Relaxed surfaces of Ti2ReSi (Ama2)

Miller indices refer to the conventional cell with roughly a = 4.8 Å, b = 6.9 Å, c = 6.9 Å. A slab's termination, or an adsorbate's site, needn't be the most stable one. Unless it was free, the lattice is the bulk crystal's, which may come from another functional.

A (011) slab (6 Re, 6 Si and 12 Ti atoms), relaxed in PBEsol with the first 8 atoms held:
24
Lattice="4.7707 0 0 0 4.8854 0 0 0 28.1425" pbc="T T F"
Si 3.578 2.439 12.235
Ti 0 0.003 12.267
Ti 2.385 0.003 12.267
Re 1.193 2.43 13.452
Ti 3.578 3.64 14.631
Re 3.578 1.185 14.696
Si 1.193 4.854 14.703
Ti 1.193 2.362 15.907
Ti 0.018 0.064 7.528
Ti 2.367 0.064 7.528
Si 3.578 2.457 7.489
Re 1.193 2.537 8.382
Re 3.578 1.206 9.846
Ti 3.578 3.662 9.806
Si 1.193 4.871 9.884
Ti 1.193 2.407 10.977
Si 3.578 2.431 17.099
Ti 2.397 4.875 17.13
Ti 4.759 4.875 17.13
Re 1.193 2.388 18.431
Re 3.578 1.179 19.445
Ti 3.578 3.608 19.494
Si 1.193 4.772 19.472
Ti 1.193 2.058 20.77

A (011) slab (12 Re, 12 Si and 24 Ti atoms), relaxed in PBEsol with the first 18 atoms held:
48
Lattice="4.8854 0 0 0 9.5413 0 0 0 29.3563" pbc="T T F"
Ti 2.369 3.578 12.235
Ti 2.369 8.349 12.235
Si 2.439 1.193 13.449
Si 2.439 5.963 13.449
Ti 0.003 0 13.481
Ti 0.003 2.385 13.481
Ti 0.003 4.771 13.481
Ti 0.003 7.156 13.481
Re 2.43 3.578 14.666
Re 2.43 8.349 14.666
Ti 3.64 1.193 15.845
Ti 3.64 5.963 15.845
Re 1.185 1.193 15.91
Si 4.854 3.578 15.917
Re 1.185 5.963 15.91
Si 4.854 8.349 15.917
Ti 2.362 3.578 17.121
Ti 2.362 8.349 17.121
Ti 2.366 3.578 7.411
Si 2.397 1.169 8.647
Si 2.397 5.987 8.647
Ti 4.846 2.412 8.732
Ti 4.846 4.744 8.732
Ti 4.869 7.179 8.69
Ti 4.869 9.518 8.69
Re 2.473 8.349 9.628
Re 2.438 3.578 9.728
Re 1.179 1.189 11.048
Ti 3.638 1.164 10.997
Re 1.179 5.967 11.048
Ti 3.638 5.992 10.997
Si 4.858 3.578 11.107
Si 4.863 8.349 11.065
Ti 0.007 0.026 18.328
Si 2.452 1.207 18.288
Ti 4.866 2.395 18.342
Ti 4.866 4.761 18.342
Si 2.452 5.949 18.288
Ti 0.007 7.13 18.328
Re 2.382 8.349 19.598
Re 2.394 3.578 19.746
Re 1.144 1.147 20.543
Re 1.144 6.009 20.543
Ti 3.58 1.252 20.718
Si 0.042 3.578 20.749
Ti 3.58 5.904 20.718
Si 4.709 8.349 20.68
Ti 2.005 8.349 21.928

A (100) slab (12 Re, 12 Si and 24 Ti atoms), relaxed in PBEsol:
48
Lattice="6.9044 0 0 0 6.9137 0 0 0 29.012" pbc="T T F"
Ti 6.716 6.843 7.331
Si 1.726 1.72 8.539
Ti 6.106 2.57 8.527
Ti 2.658 6.007 8.537
Si 5.179 5.214 8.622
Re 4.38 0.854 8.724
Re 0.782 4.479 8.735
Ti 3.458 3.432 9.457
Ti 0.032 0.003 9.708
Ti 2.676 0.906 10.89
Re 0.911 2.564 10.925
Ti 6.111 4.337 10.92
Si 5.231 1.767 10.95
Si 1.815 5.175 10.962
Re 4.348 6.005 10.974
Ti 3.485 3.448 12.097
Ti 0.014 6.906 12.136
Re 4.353 0.892 13.303
Si 1.764 1.713 13.302
Ti 6.121 2.553 13.314
Re 0.913 4.327 13.314
Si 5.21 5.156 13.324
Ti 2.67 6.011 13.309
Ti 3.448 3.462 14.506
Ti 6.9 6.909 14.506
Ti 2.669 0.904 15.698
Si 5.216 1.744 15.71
Re 0.901 2.565 15.709
Ti 6.122 4.359 15.703
Si 1.758 5.214 15.688
Re 4.366 6.044 15.698
Ti 0.033 0.009 16.915
Ti 3.466 3.464 16.876
Re 0.896 4.366 18.038
Si 5.267 5.195 18.05
Re 4.363 0.893 18.087
Si 1.779 1.69 18.062
Ti 6.128 2.551 18.122
Ti 2.659 6.034 18.092
Ti 3.484 3.454 19.304
Ti 0.005 0.025 19.555
Re 0.928 2.603 20.288
Re 4.234 5.891 20.277
Si 1.727 5.156 20.39
Ti 2.654 0.887 20.485
Si 5.178 1.737 20.473
Ti 6.11 4.364 20.475
Ti 3.264 3.527 21.681

A (110) slab (12 Re, 12 Si and 24 Ti atoms), relaxed in PBEsol:
48
Lattice="6.9044 0 0 0 8.3999 0 0 0 25.4803" pbc="T T F"
Ti 2.81 2.957 7.451
Ti 0.039 4.028 7.739
Re 0.612 7.225 7.718
Ti 3.289 8.356 7.708
Si 5.119 6.312 7.949
Si 5.22 2.095 7.97
Ti 2.518 5.757 8.255
Re 1.07 1.564 8.416
Ti 6.131 0.083 9.317
Re 4.316 4.265 9.293
Ti 0.057 5.671 9.716
Ti 3.485 1.414 9.785
Si 1.771 3.618 9.797
Si 1.786 7.764 9.876
Ti 6.145 2.925 10.259
Re 4.322 7.133 10.294
Re 0.935 1.451 11.282
Ti 2.646 5.626 11.256
Si 5.207 4.951 11.743
Si 5.221 0.765 11.762
Ti 3.487 2.852 11.763
Ti 6.895 7.058 11.785
Ti 2.672 0.048 12.249
Re 0.907 4.255 12.238
Ti 6.124 2.797 13.231
Re 4.359 6.99 13.242
Si 1.769 2.081 13.718
Ti 3.443 4.187 13.695
Si 1.755 6.294 13.737
Ti 0.035 8.393 13.717
Re 4.387 1.394 14.198
Ti 6.098 5.619 14.225
Re 0.87 4.112 15.186
Ti 2.692 8.321 15.221
Si 5.238 3.481 15.604
Ti 0.033 1.432 15.695
Si 5.223 7.627 15.683
Ti 3.509 5.574 15.764
Ti 2.679 2.763 16.164
Re 0.864 6.981 16.188
Re 4.523 1.281 17.064
Ti 5.97 5.488 17.225
Si 1.768 0.75 17.511
Si 1.667 4.933 17.531
Ti 3.492 7.218 17.741
Ti 6.741 2.889 17.773
Re 4.064 4.02 17.762
Ti 6.262 8.288 18.029

A (101) slab (12 Re, 12 Si and 24 Ti atoms), relaxed in PBEsol with the first 16 atoms held:
48
Lattice="6.9137 0 0 0 8.3922 0 0 0 25.5147" pbc="T T F"
Ti 0.903 2.864 11.275
Ti 2.554 7.06 11.275
Si 5.203 2.117 11.791
Ti 3.457 4.193 11.807
Si 5.168 6.313 11.791
Ti 0 8.389 11.807
Re 2.577 1.413 12.277
Re 0.88 5.609 12.277
Ti 4.36 0.024 13.237
Ti 6.011 4.22 13.237
Ti 0 1.353 13.769
Si 1.711 3.473 13.754
Ti 3.457 5.549 13.769
Si 1.746 7.669 13.754
Re 4.337 2.769 14.24
Re 6.034 6.965 14.24
Ti 0.742 0.226 7.432
Ti 2.715 4.422 7.432
Ti 3.373 1.17 7.826
Ti 0.084 5.366 7.826
Si 5.212 3.483 7.986
Si 5.158 7.679 7.986
Re 1.07 2.887 8.45
Re 2.387 7.083 8.45
Ti 6.055 1.451 9.305
Ti 4.316 5.647 9.305
Ti 3.438 2.795 9.769
Ti 0.019 6.991 9.769
Si 1.695 0.749 9.865
Si 1.762 4.945 9.865
Re 4.325 0.078 10.318
Re 6.046 4.274 10.318
Ti 2.595 1.345 15.218
Ti 0.862 5.541 15.218
Si 5.113 0.635 15.674
Si 5.257 4.831 15.674
Ti 6.868 2.757 15.779
Ti 3.503 6.954 15.779
Re 2.614 4.147 16.198
Re 0.843 8.343 16.198
Ti 4.398 2.723 17.201
Ti 5.973 6.92 17.201
Si 1.785 2.118 17.554
Si 1.671 6.314 17.554
Ti 3.559 0.108 17.809
Re 6.302 1.268 17.803
Ti 6.812 4.304 17.809
Re 4.069 5.464 17.803

A (111) slab (8 Re, 8 Si and 16 Ti atoms), relaxed in PBEsol with the first 12 atoms held:
32
Lattice="4.8854 0 0 -0.0066 6.8284 0 0 0 27.5118" pbc="T T F"
Re 3.694 0.922 11.624
Ti 1.239 0.968 11.578
Re 2.448 3.478 12.462
Ti 4.876 5.16 12.487
Si 0.025 2.583 13.335
Si 2.439 6.016 13.318
Ti 2.517 1.722 14.176
Ti 4.876 6.826 14.193
Ti 1.239 4.302 14.992
Re 3.694 4.255 15.037
Ti 4.883 1.664 15.9
Re 2.448 6.811 15.875
Ti 2.493 2.052 7.379
Ti 4.411 6.484 7.39
Ti 1.316 4.456 8.225
Re 3.751 4.28 8.476
Re 2.421 0.204 8.916
Ti 0.043 1.723 8.956
Si 2.445 2.612 9.947
Si 0.023 6.07 9.967
Ti 0.008 3.465 10.766
Ti 2.492 5.209 10.761
Si 2.438 2.493 16.73
Si 0.026 5.922 16.757
Ti 4.878 3.427 17.492
Ti 2.491 4.983 17.54
Re 3.695 0.769 18.414
Ti 1.239 0.816 18.477
Re 2.445 3.225 19.282
Ti 4.844 5.195 19.435
Si 4.851 2.583 19.873
Si 2.419 5.763 19.908

A (211) slab (20 Re, 20 Si and 40 Ti atoms), relaxed in PBEsol with the first 30 atoms held:
80
Lattice="9.7709 0 0 -0.0133 10.8733 0 0 0 25.4174" pbc="T T F"
Si 2.433 10.376 11.103
Si 7.318 10.376 11.103
Re 2.448 3.845 11.637
Re 7.334 3.845 11.637
Si 0.025 2.721 12.186
Si 4.911 2.721 12.186
Ti 4.876 5.434 12.189
Ti 9.761 5.434 12.189
Ti 1.232 8.223 12.154
Re 3.687 8.165 12.183
Ti 6.118 8.223 12.154
Re 8.572 8.165 12.183
Ti 4.869 10.871 12.189
Ti 9.755 10.871 12.189
Ti 2.517 1.64 12.714
Ti 7.402 1.64 12.714
Si 2.439 5.986 13.246
Si 7.325 5.986 13.246
Re 2.442 10.329 13.78
Re 7.327 10.329 13.78
Ti 4.883 1.044 14.332
Ti 9.768 1.044 14.332
Ti 1.239 3.833 14.298
Re 3.694 3.774 14.326
Ti 6.124 3.833 14.298
Re 8.579 3.774 14.326
Ti 4.876 6.481 14.332
Ti 9.761 6.481 14.332
Si 0.019 9.205 14.329
Si 4.904 9.205 14.329
Re 7.2 1.802 7.658
Ti 9.503 3.206 7.72
Ti 4.734 3.108 7.826
Ti 9.393 8.425 7.82
Ti 4.521 8.456 7.835
Si 4.891 0.528 7.939
Si 9.543 0.603 7.949
Ti 6.205 6.127 7.901
Ti 1.339 6.175 7.892
Re 3.807 5.894 8.207
Re 8.706 5.87 8.202
Ti 2.379 10.599 8.399
Ti 7.25 10.388 8.457
Si 2.416 3.853 9.021
Si 7.281 3.858 9.022
Re 2.407 8.34 9.404
Re 7.33 8.209 9.485
Ti 1.214 1.739 9.943
Ti 0.02 9.789 9.925
Re 3.678 1.68 10.022
Ti 6.118 1.687 9.987
Ti 0.006 4.36 9.965
Ti 4.889 4.374 9.981
Ti 4.866 9.77 9.964
Re 8.564 1.659 10.108
Si 0.058 7.118 10.105
Si 4.939 7.122 10.104
Ti 2.505 6.044 10.544
Ti 7.391 6.011 10.564
Ti 2.48 8.091 14.788
Ti 7.369 8.121 14.812
Si 2.388 1.667 15.3
Si 7.333 1.655 15.377
Re 7.37 5.931 15.926
Re 2.477 5.958 15.913
Re 8.53 10.242 16.293
Re 3.634 10.302 16.318
Si 0.023 4.835 16.383
Si 4.891 4.871 16.39
Ti 1.164 10.346 16.45
Ti 6.089 10.358 16.478
Ti 0.11 2.153 16.62
Ti 4.712 2.226 16.586
Ti 4.874 7.711 16.644
Ti 9.747 7.686 16.627
Ti 2.451 3.72 16.986
Ti 7.407 3.809 16.951
Si 2.438 8.187 17.293
Si 7.32 8.212 17.332
Re 2.714 1.262 17.727

A (113) slab (12 Re, 12 Si and 24 Ti atoms), relaxed in PBEsol with the first 16 atoms held:
48
Lattice="6.8284 0 0 -0.1671 8.3983 0 0 0 25.646" pbc="T T F"
Ti 3.331 2.776 11.347
Re 4.98 6.963 11.321
Re 5.923 1.384 11.808
Si 0.755 3.485 11.815
Ti 2.471 5.539 11.792
Si 0.689 7.655 11.825
Ti 4.997 4.164 12.339
Ti 3.224 8.396 12.266
Re 1.652 1.341 13.307
Ti 6.664 5.553 13.332
Si 4.189 2.033 13.811
Re 2.427 4.16 13.794
Si 4.088 6.261 13.8
Ti 5.805 8.315 13.777
Ti 6.724 2.774 14.251
Ti 1.502 6.941 14.325
Ti 3.169 5.373 7.467
Ti 2.706 0.102 7.74
Re 5.376 1.239 7.724
Si 0.89 2.235 7.907
Re 5.748 4.47 7.971
Si 0.759 6.255 7.957
Ti 3.497 2.762 8.315
Ti 4.917 6.97 8.354
Re 1.701 4.179 9.366
Ti 6.649 8.384 9.357
Re 2.421 7.064 9.744
Ti 5.92 2.781 9.761
Si 4.246 0.678 9.875
Si 4.154 4.882 9.879
Ti 1.7 1.373 10.342
Ti 6.676 5.571 10.29
Re 5.002 4.158 15.263
Ti 3.142 8.385 15.286
Si 0.717 0.704 15.729
Ti 2.44 2.719 15.82
Si 0.701 4.79 15.784
Re 5.781 6.891 15.842
Ti 3.227 5.537 16.221
Ti 5.013 1.341 16.303
Re 1.388 6.98 17.111
Ti -0.033 2.78 17.269
Re 2.459 1.047 17.622
Si 4.127 3.379 17.657
Si 4.002 7.525 17.674
Ti 5.86 5.379 17.798
Ti 6.689 0.002 18.133
Ti 1.751 4.51 18.179

A (122) slab (10 Re, 10 Si and 20 Ti atoms), relaxed in PBEsol with the first 16 atoms held:
40
Lattice="4.8854 0 0 -0.0066 10.7193 0 0 0 25.0157" pbc="T T F"
Ti -0.003 6.368 10.611
Ti 1.246 2.106 11.085
Re 3.7 2.076 11.143
Re 2.455 4.766 11.123
Si 2.446 7.444 11.127
Ti 2.517 10.121 11.134
Ti -0.003 8.491 11.699
Si 0.032 4.196 12.236
Ti -0.003 10.615 12.786
Si 2.453 0.971 13.301
Ti 2.523 3.648 13.308
Re 3.7 6.323 13.317
Ti 1.246 6.352 13.259
Re 2.455 9.013 13.297
Ti 0.004 2.018 13.873
Si 0.032 8.443 14.411
Ti 4.333 10.352 7.533
Si 0.032 6.535 8.099
Ti 0.018 1.979 8.427
Ti 2.497 5.946 8.842
Re 2.396 0.58 8.885
Ti 1.352 8.681 8.867
Si 2.507 3.167 9.024
Re 3.769 8.542 9.154
Ti 0.03 4.225 9.515
Si 0.024 10.693 10.109
Ti 0.02 4.164 14.954
Si 2.443 5.252 15.387
Re 2.494 2.482 15.541
Ti 2.502 7.872 15.505
Ti 1.258 10.588 15.457
Re 3.712 10.591 15.481
Ti 0.039 6.353 16.122
Si 0.146 1.994 16.515
Ti 4.86 8.69 17.14
Re 3.694 4.097 17.306
Re 2.785 6.641 17.527
Ti 2.801 1.262 17.639
Ti 1.314 4.151 17.631
Si 2.449 9.386 17.554

A (131) slab (12 Re, 12 Si and 24 Ti atoms), relaxed in PBEsol with the first 16 atoms held:
48
Lattice="6.8284 0 0 0.1576 8.3907 0 0 0 25.6879" pbc="T T F"
Ti 1.882 7.026 11.325
Ti 3.493 2.772 11.379
Re 0.923 1.396 11.852
Si 6.079 3.487 11.853
Ti 4.463 5.622 11.888
Si 6.175 7.682 11.883
Ti 1.827 4.159 12.372
Re 3.638 8.383 12.376
Ti 5.22 1.41 13.312
Ti 0.16 5.547 13.366
Re 4.419 4.171 13.839
Si 2.746 6.262 13.84
Ti 0.972 0.006 13.875
Si 2.685 2.067 13.871
Re 0.148 2.767 14.363
Ti 5.322 6.934 14.36
Ti 1.593 1.593 7.426
Ti 3.555 5.183 7.467
Ti 4.322 0.213 7.852
Si 5.974 2.239 8
Re 1.104 4.373 7.969
Si 6.178 6.277 8.052
Ti 1.951 6.937 8.421
Re 3.409 2.736 8.523
Ti 0.019 0.035 9.381
Ti 5.223 4.228 9.384
Re 4.365 7.016 9.726
Si 2.57 0.696 9.872
Ti 0.935 2.867 9.88
Si 2.679 4.898 9.952
Ti 5.177 1.333 10.416
Re 0.133 5.608 10.445
Ti 1.881 4.195 15.315
Ti 3.72 8.365 15.359
Si 6.079 0.689 15.74
Ti 4.455 2.779 15.888
Si 6.181 4.867 15.862
Re 1.095 6.901 15.86
Ti 1.772 1.315 16.364
Re 3.671 5.577 16.376
Ti 0.061 2.804 17.313
Ti 5.474 7.052 17.322
Re 4.484 1.217 17.678
Si 2.667 3.363 17.697
Si 2.884 7.642 17.75
Ti 1.199 5.547 17.919
Re 0.319 0.086 17.954
Ti 5.009 4.284 18.198
